Relaxed structures from a DFT study of the gas-phase protolysis Pt(MeCp)(CH3)3 + HN(CH3)2 → Pt(N(CH3)2)(MeCp)(CH3)2 + CH4

They can include metastable forms and fragments. Learned potentials proposed many of the starting structures.

A free molecule (10 C, 19 H, 1 N and 1 Pt atoms, singlet), relaxed in ωB97X-D3(BJ):
31
pbc="F F F"
Pt 0.117 -0.286 -0.136
C 0.239 -1.86 -1.442
H -0.116 -2.774 -0.94
H 1.278 -2.011 -1.767
H -0.395 -1.648 -2.313
C 0.964 0.762 -1.674
H 1.955 0.348 -1.914
H 1.077 1.814 -1.365
H 0.309 0.707 -2.553
C 2.903 1.114 1.092
H 3.469 1.347 2.009
H 3.55 0.516 0.435
H 2.676 2.061 0.583
C 1.648 0.368 1.435
C 0.391 0.949 1.806
H 0.178 2.015 1.878
C -0.512 -0.118 2.113
H -1.554 0.001 2.411
C 0.155 -1.351 1.92
H -0.265 -2.344 2.073
C 1.495 -1.051 1.478
H 2.28 -1.777 1.265
C -2.061 1.486 -0.793
H -2.98 1.712 -1.366
H -1.289 2.203 -1.109
H -2.291 1.681 0.279
N -1.638 0.126 -1.07
C -2.674 -0.805 -0.657
H -2.37 -1.841 -0.864
H -2.944 -0.736 0.421
H -3.597 -0.607 -1.234
